Relaxed point defects in ZnP2 (P43212)

Each is one defect in a periodic cell, named by the atoms that it adds and removes. Nearby atoms may have rearranged, and its site needn't be the most stable one. Unless it was free, the lattice is the bulk crystal's, which may come from another functional.

One Zn vacancy (P64Zn31, charge +2, atomic moments summing to 1.1 μB), relaxed in r2SCAN:
95
Lattice="10.1175 0 0 0 10.1175 0 0 0 18.4331" pbc="T T T"
Zn 8.245 0.809 0.924
Zn 3.213 5.812 0.926
Zn 8.285 5.846 0.942
Zn 3.234 0.782 0.95
P 1.544 4.104 1.107
P 6.581 4.158 1.068
P 1.566 9.187 1.113
P 6.597 9.201 1.081
P 2.406 2.537 2.348
P 7.474 2.603 2.306
P 4.973 5.007 2.312
P 10.017 4.984 2.312
P 2.452 7.595 2.291
P 7.525 7.648 2.293
P 10.036 10.025 2.254
P 4.978 10.054 2.309
P 4.06 3.412 3.501
P 9.11 3.414 3.493
P 4.088 8.473 3.492
P 9.173 8.489 3.519
Zn 5.738 1.719 3.689
Zn 0.708 6.772 3.677
Zn 5.787 6.802 3.673
Zn 3.335 4.361 5.531
Zn 3.372 9.364 5.528
Zn 8.415 9.436 5.528
Zn 8.399 4.321 5.558
P 6.693 0.976 5.694
P 1.63 6.034 5.697
P 6.701 6.031 5.682
P 1.697 0.952 5.767
P 0.073 0.106 6.915
P 5.131 0.073 6.898
P 2.466 2.621 6.911
P 7.541 2.592 6.938
P 0.067 5.133 6.897
P 5.129 5.14 6.881
P 2.496 7.659 6.92
P 7.568 7.665 6.899
P 0.917 3.519 8.144
P 5.988 3.528 8.123
P 0.927 8.567 8.12
P 6.002 8.561 8.109
Zn 4.316 1.833 8.288
Zn 9.34 1.838 8.289
Zn 4.291 6.882 8.266
Zn 9.347 6.885 8.269
Zn 1.832 4.287 10.167
Zn 6.884 4.28 10.166
Zn 1.825 9.346 10.157
Zn 6.89 9.345 10.155
P 3.508 0.929 10.296
P 8.573 0.925 10.306
P 3.52 5.982 10.294
P 8.575 5.984 10.3
P 0.078 0.056 11.532
P 5.133 0.055 11.522
P 2.61 2.492 11.503
P 7.664 2.486 11.505
P 0.075 5.114 11.532
P 5.133 5.115 11.532
P 2.602 7.544 11.498
P 7.666 7.55 11.502
P 0.985 1.623 12.725
P 6.033 1.619 12.723
P 0.979 6.683 12.729
P 6.038 6.686 12.723
Zn 4.353 3.315 12.889
Zn 9.409 3.314 12.89
Zn 4.347 8.387 12.884
Zn 9.411 8.385 12.894
Zn 1.734 0.716 14.755
Zn 6.796 0.709 14.752
Zn 1.739 5.77 14.752
Zn 6.803 5.775 14.752
P 3.438 4.085 14.91
P 8.498 4.085 14.912
P 3.433 9.144 14.922
P 8.493 9.14 14.926
P 2.568 2.465 16.138
P 7.623 2.462 16.134
P 5.006 4.988 16.107
P 10.064 4.986 16.115
P 2.574 7.516 16.145
P 7.631 7.509 16.15
P 4.991 10.047 16.134
P 10.053 10.049 16.126
P 9.192 1.568 17.339
P 4.134 6.591 17.344
P 4.132 1.569 17.351
P 9.191 6.596 17.351
Zn 0.781 3.243 17.488
Zn 5.835 3.243 17.479
Zn 0.772 8.289 17.475
Zn 5.834 8.284 17.489

One Zn vacancy (P64Zn31, charge -2), loosely relaxed in r2SCAN:
95
Lattice="10.1175 0 0 0 10.1175 0 0 0 18.4331" pbc="T T T"
Zn 3.216 5.823 0.949
Zn 3.183 0.819 0.998
Zn 8.359 0.785 1.041
Zn 8.284 5.833 0.95
P 1.565 4.11 1.131
P 6.583 4.151 1.077
P 1.504 9.203 1.103
P 6.612 9.209 1.093
P 7.517 2.615 2.3
P 4.972 5.019 2.315
P 10.005 4.984 2.319
P 2.447 7.633 2.271
P 7.491 7.626 2.282
P 4.973 10.073 2.312
P 2.375 2.541 2.385
P 10.111 10.108 2.444
P 4.054 3.441 3.488
P 9.16 3.406 3.521
P 4.059 8.512 3.511
P 9.134 8.496 3.49
Zn 5.761 1.767 3.649
Zn 0.685 6.785 3.635
Zn 5.746 6.812 3.665
Zn 3.314 4.333 5.533
Zn 8.371 4.364 5.478
Zn 8.407 9.413 5.528
Zn 3.228 9.493 5.512
P 1.536 1.062 5.591
P 6.677 0.986 5.683
P 1.618 6.051 5.681
P 6.668 6.061 5.701
P 0.084 0.098 6.869
P 5.1 0.092 6.871
P 2.48 2.582 6.91
P 7.545 2.619 6.907
P 0.049 5.15 6.878
P 5.108 5.148 6.894
P 2.485 7.683 6.91
P 7.543 7.679 6.929
P 0.927 3.527 8.105
P 5.986 3.522 8.116
P 0.92 8.575 8.12
P 5.97 8.593 8.113
Zn 9.35 1.829 8.231
Zn 4.275 1.838 8.254
Zn 4.272 6.899 8.254
Zn 9.346 6.89 8.262
Zn 1.836 4.275 10.125
Zn 6.9 4.271 10.141
Zn 1.84 9.325 10.135
Zn 6.897 9.339 10.135
P 3.537 0.914 10.298
P 8.597 0.922 10.288
P 3.533 5.978 10.3
P 8.592 5.973 10.302
P 0.096 0.043 11.527
P 5.156 0.044 11.536
P 2.619 2.478 11.492
P 7.683 2.476 11.497
P 0.096 5.1 11.533
P 5.154 5.102 11.531
P 2.623 7.536 11.503
P 7.677 7.537 11.494
P 0.994 1.611 12.727
P 6.058 1.612 12.734
P 0.994 6.668 12.732
P 6.054 6.67 12.729
Zn 4.358 3.308 12.886
Zn 9.417 3.311 12.895
Zn 4.361 8.371 12.893
Zn 9.418 8.37 12.886
Zn 1.748 0.702 14.764
Zn 6.806 0.7 14.772
Zn 1.745 5.757 14.767
Zn 6.808 5.753 14.762
P 3.441 4.064 14.912
P 8.507 4.059 14.929
P 3.445 9.123 14.919
P 8.506 9.127 14.914
P 5.011 4.964 16.106
P 10.078 4.959 16.124
P 7.64 7.5 16.142
P 5.008 10.029 16.119
P 10.076 10.024 16.115
P 2.572 2.444 16.153
P 7.642 2.432 16.166
P 2.578 7.499 16.151
P 4.143 6.586 17.343
P 9.197 6.586 17.343
P 4.123 1.525 17.36
P 9.205 1.518 17.366
Zn 0.789 3.227 17.549
Zn 5.827 3.219 17.507
Zn 0.782 8.282 17.522
Zn 5.846 8.288 17.512

One Zn vacancy (P64Zn31, charge +3, atomic moments summing to 0.6 μB), relaxed in r2SCAN:
95
Lattice="10.1175 0 0 0 10.1175 0 0 0 18.4331" pbc="T T T"
Zn 3.247 0.794 0.939
Zn 8.245 0.808 0.917
Zn 3.212 5.808 0.926
Zn 8.284 5.852 0.937
P 1.548 4.101 1.098
P 6.585 4.161 1.059
P 1.575 9.2 1.136
P 6.601 9.202 1.079
P 2.414 2.54 2.338
P 7.469 2.6 2.297
P 4.979 5.008 2.305
P 10.015 4.978 2.303
P 2.45 7.588 2.3
P 7.542 7.656 2.298
P 4.979 10.046 2.306
P 10.046 10.031 2.262
P 4.07 3.408 3.49
P 9.104 3.408 3.476
P 4.094 8.462 3.489
P 9.192 8.488 3.529
Zn 5.74 1.715 3.684
Zn 0.706 6.751 3.681
Zn 5.796 6.793 3.667
Zn 3.359 4.375 5.513
Zn 3.406 9.319 5.536
Zn 8.419 9.426 5.527
Zn 8.413 4.308 5.555
P 6.701 0.961 5.687
P 1.639 6.027 5.7
P 6.714 6.024 5.678
P 1.738 0.901 5.839
P 0.068 0.098 6.938
P 5.147 0.057 6.898
P 2.452 2.616 6.895
P 7.544 2.582 6.929
P 0.082 5.121 6.901
P 5.14 5.142 6.879
P 2.498 7.646 6.929
P 7.581 7.653 6.9
P 0.909 3.496 8.149
P 5.995 3.522 8.112
P 6.016 8.546 8.112
P 0.923 8.55 8.129
Zn 4.352 1.814 8.305
Zn 9.322 1.829 8.307
Zn 4.298 6.879 8.271
Zn 9.353 6.871 8.274
Zn 1.828 4.294 10.168
Zn 6.879 4.277 10.167
Zn 1.81 9.339 10.161
Zn 6.893 9.348 10.152
P 3.481 0.929 10.298
P 8.564 0.926 10.319
P 3.513 5.979 10.291
P 8.569 5.983 10.299
P 0.072 0.058 11.537
P 5.13 0.073 11.509
P 2.599 2.498 11.506
P 7.656 2.491 11.513
P 0.071 5.116 11.533
P 5.13 5.118 11.526
P 2.593 7.542 11.496
P 7.663 7.551 11.505
P 0.976 1.63 12.724
P 6.022 1.627 12.727
P 0.973 6.687 12.727
P 6.023 6.702 12.708
Zn 4.35 3.328 12.893
Zn 9.401 3.328 12.892
Zn 4.325 8.401 12.873
Zn 9.407 8.386 12.897
Zn 1.73 0.728 14.756
Zn 6.788 0.713 14.752
Zn 1.726 5.772 14.753
Zn 6.792 5.792 14.752
P 3.428 4.094 14.909
P 8.487 4.096 14.913
P 3.43 9.157 14.923
P 8.486 9.15 14.921
P 2.566 2.474 16.138
P 7.617 2.469 16.129
P 4.997 5 16.107
P 10.054 4.995 16.116
P 2.572 7.527 16.142
P 7.627 7.524 16.149
P 4.992 10.054 16.134
P 10.046 10.065 16.118
P 4.135 1.579 17.346
P 9.185 1.574 17.337
P 4.129 6.603 17.346
P 9.187 6.612 17.351
Zn 0.771 3.246 17.483
Zn 5.832 3.251 17.474
Zn 0.766 8.307 17.46
Zn 5.832 8.29 17.486

One Zn vacancy (P64Zn31, charge +1, atomic moments summing to 1.6 μB), relaxed in r2SCAN:
95
Lattice="10.1175 0 0 0 10.1175 0 0 0 18.4331" pbc="T T T"
Zn 3.231 0.767 0.94
Zn 8.265 0.8 0.933
Zn 3.215 5.816 0.927
Zn 8.286 5.847 0.944
P 1.53 4.128 1.087
P 6.587 4.152 1.073
P 1.548 9.185 1.113
P 6.599 9.2 1.082
P 2.427 2.559 2.304
P 7.49 2.598 2.305
P 4.974 5.012 2.313
P 10.023 4.999 2.316
P 2.451 7.602 2.292
P 7.522 7.649 2.293
P 4.979 10.061 2.314
P 10.047 10.053 2.296
P 4.059 3.428 3.502
P 9.125 3.42 3.496
P 4.083 8.481 3.494
P 9.166 8.497 3.526
Zn 5.744 1.735 3.684
Zn 0.704 6.779 3.677
Zn 5.78 6.803 3.675
Zn 3.331 4.359 5.536
Zn 3.353 9.379 5.529
Zn 8.392 9.421 5.535
Zn 8.396 4.326 5.556
P 1.659 0.959 5.74
P 6.682 0.977 5.693
P 1.628 6.038 5.698
P 6.693 6.035 5.687
P 0.052 0.097 6.903
P 5.12 0.072 6.891
P 2.462 2.61 6.907
P 7.538 2.596 6.931
P 0.066 5.138 6.9
P 5.123 5.143 6.884
P 2.491 7.665 6.921
P 7.558 7.664 6.911
P 0.917 3.518 8.139
P 5.986 3.527 8.123
P 0.924 8.579 8.123
P 5.995 8.568 8.117
Zn 4.308 1.828 8.276
Zn 9.336 1.834 8.281
Zn 4.288 6.887 8.27
Zn 9.344 6.89 8.27
Zn 1.834 4.285 10.166
Zn 6.889 4.282 10.165
Zn 1.827 9.343 10.157
Zn 6.894 9.34 10.154
P 3.512 0.929 10.296
P 8.58 0.922 10.305
P 3.524 5.981 10.299
P 8.584 5.984 10.3
P 0.081 0.049 11.537
P 5.139 0.054 11.523
P 2.61 2.487 11.505
P 7.669 2.484 11.505
P 0.081 5.108 11.536
P 5.14 5.112 11.537
P 2.609 7.545 11.499
P 7.671 7.545 11.503
P 0.984 1.619 12.728
P 6.039 1.617 12.725
P 0.986 6.679 12.726
P 6.042 6.684 12.727
Zn 4.354 3.315 12.89
Zn 9.411 3.314 12.892
Zn 4.348 8.383 12.886
Zn 9.412 8.375 12.893
Zn 1.74 0.715 14.756
Zn 6.798 0.706 14.754
Zn 1.742 5.768 14.753
Zn 6.803 5.769 14.754
P 3.438 4.08 14.912
P 8.498 4.077 14.919
P 3.438 9.141 14.928
P 8.495 9.136 14.92
P 2.569 2.459 16.139
P 7.625 2.453 16.141
P 5.007 4.984 16.106
P 10.067 4.981 16.112
P 2.576 7.512 16.148
P 7.633 7.507 16.146
P 5.002 10.042 16.128
P 10.061 10.045 16.112
P 4.131 1.56 17.348
P 9.195 1.551 17.339
P 4.137 6.594 17.346
P 9.193 6.595 17.347
Zn 0.777 3.234 17.486
Zn 5.834 3.237 17.482
Zn 0.77 8.292 17.477
Zn 5.838 8.285 17.487

One Zn vacancy (P64Zn31, charge -1, atomic moments summing to 0.5 μB), relaxed in r2SCAN:
95
Lattice="10.1175 0 0 0 10.1175 0 0 0 18.4331" pbc="T T T"
Zn 3.226 0.735 0.93
Zn 8.304 0.798 0.993
Zn 3.211 5.825 0.951
Zn 8.287 5.82 0.951
P 1.545 4.104 1.118
P 6.57 4.149 1.077
P 1.516 9.187 1.093
P 6.603 9.193 1.089
P 2.464 2.538 2.285
P 7.483 2.604 2.3
P 4.968 5.025 2.324
P 2.439 7.622 2.283
P 7.516 7.635 2.288
P 4.976 10.053 2.319
P 9.992 4.955 2.36
P 10.086 10.115 2.351
P 4.061 3.431 3.504
P 9.106 3.391 3.537
P 4.057 8.501 3.521
P 9.159 8.525 3.497
Zn 5.756 1.742 3.667
Zn 0.684 6.785 3.657
Zn 5.765 6.818 3.676
Zn 8.368 4.367 5.513
Zn 8.414 9.433 5.536
Zn 3.246 9.482 5.528
P 1.576 1.074 5.626
Zn 3.306 4.34 5.555
P 6.68 0.991 5.695
P 1.619 6.054 5.693
P 6.674 6.063 5.704
P 0.089 0.119 6.871
P 5.102 0.093 6.879
P 2.487 2.599 6.937
P 7.545 2.62 6.922
P 0.051 5.15 6.887
P 5.111 5.152 6.892
P 2.485 7.686 6.918
P 7.546 7.687 6.923
P 0.925 3.534 8.125
P 5.984 3.527 8.121
P 0.916 8.587 8.115
P 5.976 8.594 8.118
Zn 4.282 1.839 8.269
Zn 9.35 1.835 8.253
Zn 4.275 6.901 8.261
Zn 9.344 6.895 8.265
Zn 1.836 4.28 10.146
Zn 6.899 4.277 10.147
Zn 1.837 9.331 10.138
Zn 6.893 9.342 10.147
P 3.534 0.914 10.301
P 8.592 0.921 10.294
P 3.532 5.981 10.301
P 8.591 5.977 10.303
P 0.093 0.044 11.529
P 5.15 0.046 11.54
P 2.62 2.479 11.495
P 7.677 2.477 11.499
P 0.091 5.105 11.539
P 5.152 5.105 11.532
P 2.619 7.54 11.501
P 7.678 7.542 11.496
P 0.993 1.613 12.724
P 6.052 1.615 12.734
P 0.992 6.675 12.732
P 6.054 6.674 12.727
Zn 4.358 3.311 12.884
Zn 9.415 3.31 12.891
Zn 4.359 8.369 12.891
Zn 9.417 8.373 12.887
Zn 1.745 0.701 14.755
Zn 6.807 0.701 14.764
Zn 1.743 5.758 14.76
Zn 6.808 5.758 14.757
P 3.439 4.065 14.91
P 8.506 4.064 14.924
P 3.443 9.124 14.917
P 8.502 9.123 14.918
P 2.573 2.442 16.144
P 5.008 4.967 16.102
P 10.077 4.961 16.122
P 2.581 7.496 16.146
P 7.639 7.495 16.149
P 5.011 10.025 16.115
P 10.07 10.029 16.109
P 7.641 2.438 16.155
P 4.14 1.535 17.34
P 4.138 6.579 17.346
P 9.199 1.522 17.355
P 9.199 6.582 17.35
Zn 0.783 3.215 17.522
Zn 5.835 3.229 17.491
Zn 0.781 8.281 17.487
Zn 5.841 8.278 17.502

One P vacancy (P63Zn32, charge +1), relaxed in r2SCAN:
95
Lattice="10.1175 0 0 0 10.1175 0 0 0 18.4331" pbc="T T T"
Zn 3.231 0.772 0.948
Zn 8.303 0.767 0.939
Zn 3.223 5.772 0.943
Zn 8.302 5.791 0.941
P 1.541 4.042 1.144
P 6.597 4.104 1.106
P 1.547 9.178 1.082
P 6.621 9.173 1.081
P 7.52 2.549 2.306
P 4.963 4.959 2.336
P 10.043 4.957 2.343
P 2.461 7.607 2.266
P 7.507 7.592 2.282
P 4.997 10.044 2.3
P 10.044 10.032 2.318
P 2.434 2.492 2.394
P 9.166 8.442 3.487
P 4.074 8.494 3.494
P 4.083 3.389 3.555
P 9.123 3.419 3.563
Zn 5.771 1.713 3.653
Zn 0.752 6.748 3.662
Zn 5.735 6.776 3.654
Zn 0.634 1.624 3.809
Zn 8.076 9.311 5.324
Zn 8.367 4.406 5.547
Zn 3.335 9.408 5.516
Zn 3.273 4.248 5.578
P 6.658 1.014 5.716
P 1.649 6.023 5.7
P 6.629 6.038 5.698
P 1.373 0.654 6.055
P 5.084 0.116 6.899
P 7.542 2.643 6.912
P 5.075 5.115 6.909
P 0.046 5.217 6.908
P 2.536 7.646 6.901
P 7.491 7.694 6.911
P 2.321 2.431 6.967
P 1.03 8.944 7.77
P 5.975 3.52 8.134
P 5.948 8.609 8.129
P 0.902 3.601 8.158
Zn 9.4 7.088 8.193
Zn 4.249 1.857 8.282
Zn 4.288 6.885 8.282
Zn 9.187 2.195 8.514
Zn 1.84 9.402 10.019
Zn 6.933 4.331 10.141
Zn 1.856 4.309 10.182
Zn 6.874 9.34 10.162
P 8.586 0.9 10.319
P 3.548 0.955 10.311
P 3.545 5.987 10.296
P 8.64 6.068 10.255
P 2.608 7.584 11.43
P 0.124 0.054 11.506
P 5.155 0.079 11.541
P 2.629 2.508 11.507
P 7.693 2.503 11.493
P 5.173 5.129 11.528
P 0.097 5.153 11.522
P 7.688 7.576 11.503
P 1.005 1.625 12.718
P 6.07 1.64 12.73
P 1.021 6.711 12.713
P 6.062 6.699 12.728
Zn 4.383 3.335 12.886
Zn 9.436 3.338 12.877
Zn 4.35 8.394 12.864
Zn 9.442 8.396 12.884
Zn 1.753 0.704 14.754
Zn 6.815 0.704 14.761
Zn 1.761 5.769 14.752
Zn 6.818 5.765 14.757
P 3.46 4.075 14.911
P 8.52 4.07 14.917
P 3.45 9.125 14.914
P 8.514 9.13 14.914
P 2.591 2.448 16.136
P 7.653 2.444 16.146
P 5.026 4.971 16.111
P 10.091 4.968 16.114
P 2.589 7.5 16.149
P 7.652 7.5 16.143
P 5.017 10.027 16.112
P 10.081 10.031 16.109
P 4.143 1.533 17.346
P 9.212 1.529 17.346
P 9.21 6.582 17.348
P 4.143 6.575 17.355
Zn 0.801 3.211 17.497
Zn 5.85 3.218 17.487
Zn 0.784 8.281 17.483
Zn 5.847 8.273 17.484

One P vacancy (P63Zn32, charge -1), relaxed in r2SCAN:
95
Lattice="10.1175 0 0 0 10.1175 0 0 0 18.4331" pbc="T T T"
Zn 3.241 5.865 0.945
Zn 3.237 0.788 0.951
Zn 8.287 0.787 0.951
Zn 8.294 5.857 0.953
P 1.553 4.172 1.069
P 6.599 4.163 1.086
P 1.543 9.207 1.082
P 6.594 9.204 1.11
P 2.47 2.612 2.259
P 7.515 2.599 2.284
P 4.984 5.039 2.328
P 10.047 5.033 2.316
P 2.464 7.656 2.291
P 7.518 7.654 2.32
P 4.972 10.08 2.342
P 10.055 10.108 2.312
P 4.07 3.478 3.523
P 9.155 3.456 3.5
P 9.187 8.523 3.508
P 4.039 8.547 3.568
Zn 0.788 1.777 3.69
Zn 5.764 1.773 3.672
Zn 0.743 6.802 3.692
Zn 5.739 6.841 3.706
Zn 8.396 4.36 5.537
Zn 8.211 9.322 5.47
Zn 3.287 4.384 5.571
Zn 3.092 9.52 5.561
P 6.669 0.987 5.706
P 6.679 6.04 5.707
P 1.62 6.102 5.747
P 1.366 1.016 5.765
P 5.068 0.07 6.845
P 2.438 2.582 6.835
P 7.565 2.599 6.918
P 5.11 5.135 6.902
P 0.045 5.157 6.912
P 7.56 7.639 6.979
P 2.395 7.742 7.012
P 5.98 3.492 8.117
P 0.98 3.556 8.121
P 5.948 8.576 8.094
P 0.761 8.669 8.116
Zn 4.224 1.818 8.217
Zn 4.222 6.904 8.243
Zn 9.363 1.97 8.341
Zn 9.439 6.895 8.364
Zn 1.784 9.236 10.095
Zn 6.893 9.295 10.116
Zn 6.898 4.244 10.15
Zn 1.858 4.283 10.161
P 3.513 0.874 10.271
P 8.628 0.855 10.286
P 8.585 5.931 10.32
P 3.548 5.972 10.311
P 0.118 0.011 11.547
P 5.154 0.022 11.501
P 2.628 2.447 11.481
P 7.699 2.437 11.474
P 0.1 5.081 11.548
P 5.162 5.088 11.538
P 2.631 7.521 11.52
P 7.68 7.513 11.493
P 1.001 1.599 12.726
P 6.067 1.581 12.702
P 0.998 6.655 12.738
P 6.059 6.662 12.733
Zn 4.372 3.285 12.864
Zn 9.425 3.287 12.879
Zn 9.42 8.35 12.882
Zn 4.372 8.362 12.879
Zn 6.813 0.698 14.75
Zn 1.756 0.7 14.756
Zn 1.758 5.752 14.76
Zn 6.813 5.759 14.757
P 3.458 4.056 14.903
P 8.509 4.063 14.908
P 3.46 9.128 14.911
P 8.512 9.122 14.911
P 2.592 2.439 16.146
P 7.646 2.441 16.143
P 5.019 4.966 16.105
P 10.076 4.964 16.108
P 2.594 7.501 16.142
P 7.648 7.501 16.147
P 5.026 10.027 16.113
P 10.078 10.026 16.109
P 4.154 1.529 17.348
P 9.206 1.527 17.345
P 4.156 6.591 17.34
P 9.21 6.589 17.344
Zn 0.791 3.226 17.492
Zn 5.851 3.229 17.494
Zn 0.796 8.282 17.491
Zn 5.858 8.283 17.501

One P vacancy (P63Zn32, charge -3), relaxed in r2SCAN:
95
Lattice="10.1175 0 0 0 10.1175 0 0 0 18.4331" pbc="T T T"
Zn 8.223 0.769 0.943
Zn 8.235 5.84 0.943
Zn 3.165 0.814 1.008
Zn 3.197 5.841 0.985
P 1.517 4.118 1.14
P 6.543 4.154 1.084
P 1.498 9.2 1.073
P 6.505 9.211 1.093
P 7.46 2.593 2.271
P 9.996 5.035 2.317
P 7.418 7.627 2.252
P 2.409 7.658 2.304
P 9.969 10.051 2.277
P 2.368 2.563 2.42
P 4.942 5.03 2.357
P 4.898 10.081 2.364
P 9.082 3.472 3.486
P 9.048 8.492 3.467
P 4.037 3.485 3.573
P 3.923 8.598 3.633
Zn 5.725 1.769 3.693
Zn 0.66 6.842 3.716
Zn 5.693 6.88 3.743
Zn 0.56 1.687 3.86
Zn 8.417 4.36 5.557
Zn 3.352 4.462 5.649
Zn 8.542 9.505 5.559
P 6.651 0.961 5.676
P 1.627 6.118 5.749
P 6.772 6.12 5.703
Zn 2.73 9.597 5.729
P 0.467 0.516 5.85
P 5.025 0.12 6.85
P 7.614 2.556 6.879
P 2.617 2.69 6.899
P 0.085 5.124 6.923
P 5.228 5.176 6.893
P 7.632 7.744 6.953
P 2.437 7.679 7.083
Zn 9.693 1.681 7.785
P 1.055 3.535 8.108
P 6.107 3.528 8.096
P 5.978 8.619 8.064
Zn 4.318 6.894 8.246
Zn 4.316 1.945 8.268
Zn 9.419 6.857 8.339
P 0.853 8.546 8.262
P 8.734 0.879 10.149
Zn 6.952 4.24 10.143
Zn 1.858 4.286 10.141
Zn 6.956 9.344 10.08
Zn 1.877 9.239 10.169
P 3.569 0.897 10.277
P 8.615 5.932 10.333
P 3.579 5.971 10.32
P 7.772 2.406 11.401
P 0.14 0.019 11.519
P 5.197 0.02 11.506
P 2.656 2.455 11.489
P 5.2 5.082 11.534
P 7.701 7.522 11.477
P 0.126 5.094 11.566
P 2.688 7.506 11.567
P 1.022 1.597 12.717
P 6.132 1.584 12.675
P 6.093 6.659 12.729
P 1.014 6.669 12.755
Zn 4.411 3.279 12.853
Zn 9.44 3.276 12.851
Zn 4.423 8.365 12.898
Zn 9.434 8.373 12.856
Zn 6.806 0.698 14.745
Zn 1.743 0.691 14.75
Zn 1.748 5.731 14.759
Zn 6.813 5.743 14.754
P 3.454 4.037 14.895
P 8.509 4.042 14.897
P 3.449 9.117 14.912
P 8.499 9.11 14.901
P 7.629 2.438 16.147
P 10.064 4.947 16.116
P 5.003 4.957 16.103
P 2.576 7.485 16.139
P 7.628 7.494 16.147
P 5 10.032 16.115
P 10.058 10.019 16.105
P 2.568 2.434 16.153
P 9.181 1.517 17.348
P 9.186 6.575 17.344
P 4.115 1.522 17.371
P 4.124 6.569 17.352
Zn 0.775 3.216 17.534
Zn 5.819 3.217 17.499
Zn 0.776 8.272 17.489
Zn 5.815 8.277 17.499

One interstitial Zn atom (P64Zn33, charge +2), relaxed in r2SCAN:
97
Lattice="10.1175 0 0 0 10.1175 0 0 0 18.4331" pbc="T T T"
Zn 8.143 0.532 0.794
Zn 3.244 0.776 0.936
Zn 3.282 5.883 0.931
Zn 8.307 5.864 0.947
Zn 9.789 2.367 1.099
P 6.609 4.173 1.056
P 6.502 9.083 1.1
P 1.563 9.191 1.058
P 1.495 4.088 1.168
P 7.564 2.609 2.234
P 4.984 4.991 2.317
P 2.431 7.632 2.291
P 7.512 7.614 2.328
P 4.954 10.046 2.334
P 10.059 10.083 2.267
P 2.487 2.544 2.352
P 10.026 5.06 2.403
P 4.117 3.437 3.549
P 4.052 8.488 3.539
P 9.103 8.57 3.526
P 9.133 3.476 3.601
Zn 0.724 1.74 3.75
Zn 5.772 1.691 3.689
Zn 5.748 6.791 3.699
Zn 0.7 6.888 3.73
Zn 3.329 4.37 5.578
Zn 8.352 4.382 5.64
Zn 3.323 9.409 5.58
Zn 8.381 9.437 5.592
P 1.628 0.97 5.736
P 6.699 1.001 5.714
P 1.63 6.065 5.712
P 6.667 6.05 5.713
P 0.052 0.091 6.929
P 5.12 0.096 6.892
P 2.488 2.618 6.931
P 0.063 5.159 6.907
P 5.109 5.155 6.922
P 7.545 7.674 6.93
P 7.541 2.616 6.965
P 2.494 7.677 6.956
P 0.93 3.534 8.128
P 5.97 3.528 8.146
P 0.923 8.582 8.144
P 5.989 8.596 8.126
Zn 4.284 1.834 8.28
Zn 9.351 1.846 8.304
Zn 4.295 6.906 8.303
Zn 9.341 6.9 8.286
Zn 1.851 4.285 10.154
Zn 6.896 4.278 10.166
Zn 1.842 9.335 10.165
Zn 6.906 9.343 10.156
P 3.531 0.91 10.296
P 8.595 0.918 10.314
P 3.537 5.979 10.315
P 8.587 5.97 10.299
P 0.098 0.048 11.54
P 5.154 0.047 11.526
P 2.622 2.478 11.486
P 7.678 2.48 11.505
P 0.095 5.104 11.522
P 5.155 5.107 11.543
P 2.618 7.539 11.507
P 7.681 7.539 11.493
P 1.002 1.621 12.724
P 6.054 1.61 12.727
P 0.992 6.668 12.724
P 6.06 6.68 12.727
Zn 4.366 3.299 12.858
Zn 9.432 3.311 12.86
Zn 4.373 8.369 12.864
Zn 9.427 8.363 12.865
Zn 1.778 0.684 14.718
Zn 6.808 0.692 14.742
Zn 1.762 5.752 14.73
Zn 6.806 5.762 14.743
P 3.45 4.052 14.891
P 8.513 4.076 14.893
P 3.465 9.12 14.9
P 8.51 9.112 14.908
P 2.613 2.414 16.123
P 7.617 2.472 16.115
P 5.007 4.958 16.091
P 10.066 4.996 16.093
P 2.579 7.499 16.115
P 7.641 7.495 16.149
P 5.023 10.02 16.112
P 10.107 9.988 16.076
P 9.154 1.477 17.264
P 4.127 6.57 17.312
P 4.162 1.524 17.353
Zn 0.843 3.262 17.363
P 9.208 6.598 17.352
Zn 5.816 8.245 17.449
Zn 5.833 3.232 17.479
Zn 0.801 8.258 17.478
